Relaxed structures: Fm-3m Ag(110) on F-43m InSb(110)

8 cells of Ag(110) on 3 of InSb(110), with [001] along [1-1-2]; the film is strained by −2.1% and −2.1% in the plane and +2.4% along its normal. The learned potential PET-MAD placed the film on the substrate, for up to three pairs of terminations. DFT then relaxed up to 6 Å on each side of the interface, with the rest of the substrate held and the rest of the film rigid, and the same atoms of each slab alone.

The interface (Ag64In30Sb30), relaxed in r2SCAN+rVV10:
124
Lattice="4.6157 6.5275 0 -9.2313 6.5275 0 0 0 48" pbc="T T F"
Sb -4.616 5.098 7.405
Sb 0 5.098 7.405
Sb -4.616 11.625 7.405
In -2.311 3.734 8.222
In 2.305 3.734 8.222
In -2.311 10.262 8.222
In -4.609 6.472 9.906
In 0.006 6.472 9.906
In -4.609 13 9.906
Sb -6.917 8.11 10
Sb -2.302 8.11 10
Sb 2.314 8.11 10
In -2.308 3.264 12.274
In 2.308 3.264 12.274
Sb -4.616 4.896 12.274
Sb 0 4.896 12.274
In -2.308 9.791 12.274
Sb -4.616 11.423 12.274
In 0 0 14.582
Sb -2.308 1.632 14.582
In -4.616 6.527 14.582
In 0 6.527 14.582
Sb -6.924 8.159 14.582
Sb -2.308 8.159 14.582
In -2.308 3.264 16.89
In 2.308 3.264 16.89
Sb -4.616 4.896 16.89
Sb 0 4.896 16.89
In -2.308 9.791 16.89
Sb -4.616 11.423 16.89
In 0 0 19.198
Sb -2.308 1.632 19.198
In -4.616 6.527 19.198
In 0 6.527 19.198
Sb -6.924 8.159 19.198
Sb -2.308 8.159 19.198
In -2.308 3.264 21.506
In 2.308 3.264 21.506
Sb -4.616 4.896 21.506
Sb 0 4.896 21.506
In -2.308 9.791 21.506
Sb -4.616 11.423 21.506
In 0 0 23.814
Sb -2.308 1.632 23.814
In -4.616 6.527 23.814
In 0 6.527 23.814
Sb -6.924 8.159 23.814
Sb -2.308 8.159 23.814
In -2.264 3.389 26
Sb -4.657 4.818 26.072
Sb 0.103 4.952 26.134
In -6.831 9.806 26.107
In -2.401 9.763 26.129
Sb -4.631 11.537 26.191
Sb -6.666 7.805 28.112
In -0.108 0.425 28.347
Sb -2.325 8.108 28.508
Sb -1.952 2.673 28.748
In -0.035 6.298 28.666
In -5.218 5.26 28.817
Ag 0.039 8.888 30.075
Ag -2.497 5.539 30.21
Ag -4.569 7.551 30.221
Ag -0.054 4.009 30.334
Ag 2.221 6.927 30.276
Ag -2.458 10.301 30.297
Ag -6.957 9.027 30.466
Ag -4.733 11.858 30.484
Ag -6.977 6.369 31.632
Ag -0.091 1.446 31.725
Ag -2.409 3.085 31.746
Ag -4.716 4.762 31.691
Ag -0.101 6.401 31.765
Ag -2.34 7.986 31.834
Ag 2.186 4.752 31.953
Ag -4.672 9.627 31.998
Ag -2.401 5.529 33.239
Ag -0.072 8.854 33.246
Ag -0.12 3.889 33.291
Ag -4.719 7.145 33.26
Ag 2.228 7.22 33.299
Ag -7.048 8.778 33.304
Ag -2.355 10.501 33.293
Ag -4.669 12.124 33.33
Ag -0.098 6.381 34.723
Ag -2.393 7.999 34.734
Ag -0.096 1.477 34.768
Ag -2.406 3.119 34.76
Ag -4.686 4.737 34.76
Ag 2.214 4.739 34.786
Ag -6.996 6.385 34.753
Ag -4.703 9.634 34.799
Ag -0.089 3.925 36.242
Ag -2.397 5.557 36.242
Ag -4.705 7.189 36.242
Ag 2.219 7.189 36.242
Ag -7.013 8.821 36.242
Ag -0.089 8.821 36.242
Ag -2.397 10.452 36.242
Ag -4.705 12.084 36.242
Ag -0.089 1.475 37.707
Ag -2.397 3.107 37.707
Ag -4.705 4.739 37.707
Ag 2.219 4.739 37.707
Ag -7.013 6.37 37.707
Ag -0.089 6.371 37.707
Ag -2.397 8.002 37.707
Ag -4.705 9.634 37.707
Ag -0.09 3.922 39.223
Ag -2.398 5.554 39.223
Ag -4.706 7.186 39.223
Ag 2.218 7.186 39.223
Ag -7.014 8.818 39.223
Ag -0.09 8.818 39.223
Ag -2.398 10.45 39.223
Ag -4.706 12.082 39.223
Ag -0.092 1.473 40.607
Ag -2.4 3.105 40.607
Ag -4.708 4.737 40.607
Ag 2.215 4.737 40.607
Ag -7.016 6.369 40.607
Ag -0.092 6.369 40.607
Ag -2.4 8.001 40.607
Ag -4.708 9.633 40.607

The strained slab of Fm-3m Ag(110) alone (Ag64), relaxed in r2SCAN+rVV10:
64
Lattice="4.6157 6.5275 0 -9.2313 6.5275 0 0 0 24" pbc="T T F"
Ag -0.091 3.93 6.894
Ag -2.398 5.562 6.894
Ag -4.706 7.194 6.894
Ag 2.217 7.194 6.894
Ag -7.014 8.826 6.894
Ag -0.091 8.826 6.894
Ag -2.399 10.458 6.894
Ag -4.706 12.09 6.894
Ag -0.089 1.483 8.278
Ag -2.397 3.115 8.278
Ag -4.705 4.747 8.278
Ag 2.219 4.747 8.278
Ag -7.013 6.379 8.278
Ag -0.089 6.379 8.278
Ag -2.397 8.011 8.278
Ag -4.705 9.642 8.278
Ag -0.089 3.931 9.794
Ag -2.397 5.563 9.794
Ag -4.704 7.195 9.794
Ag 2.219 7.195 9.794
Ag -7.012 8.827 9.794
Ag -0.089 8.827 9.794
Ag -2.397 10.459 9.794
Ag -4.704 12.09 9.794
Ag -0.089 1.484 11.259
Ag -2.397 3.116 11.259
Ag -4.704 4.747 11.259
Ag 2.219 4.748 11.259
Ag -7.012 6.379 11.259
Ag -0.089 6.379 11.259
Ag -2.397 8.011 11.259
Ag -4.704 9.643 11.259
Ag -0.089 3.931 12.74
Ag -2.397 5.563 12.74
Ag -4.705 7.195 12.74
Ag 2.219 7.195 12.74
Ag -7.013 8.827 12.74
Ag -0.089 8.827 12.74
Ag -2.397 10.459 12.74
Ag -4.705 12.091 12.74
Ag -0.089 1.481 14.205
Ag -2.397 3.113 14.205
Ag -4.705 4.745 14.205
Ag 2.219 4.745 14.205
Ag -7.013 6.377 14.205
Ag -0.089 6.377 14.205
Ag -2.397 8.009 14.205
Ag -4.705 9.641 14.205
Ag -0.09 3.929 15.722
Ag -2.398 5.56 15.722
Ag -4.706 7.192 15.722
Ag 2.218 7.192 15.722
Ag -7.014 8.824 15.722
Ag -0.09 8.824 15.722
Ag -2.398 10.456 15.722
Ag -4.706 12.088 15.722
Ag -0.092 1.48 17.105
Ag -2.4 3.111 17.105
Ag -4.708 4.743 17.105
Ag 2.216 4.743 17.105
Ag -7.016 6.375 17.105
Ag -0.092 6.375 17.105
Ag -2.4 8.007 17.105
Ag -4.708 9.639 17.105
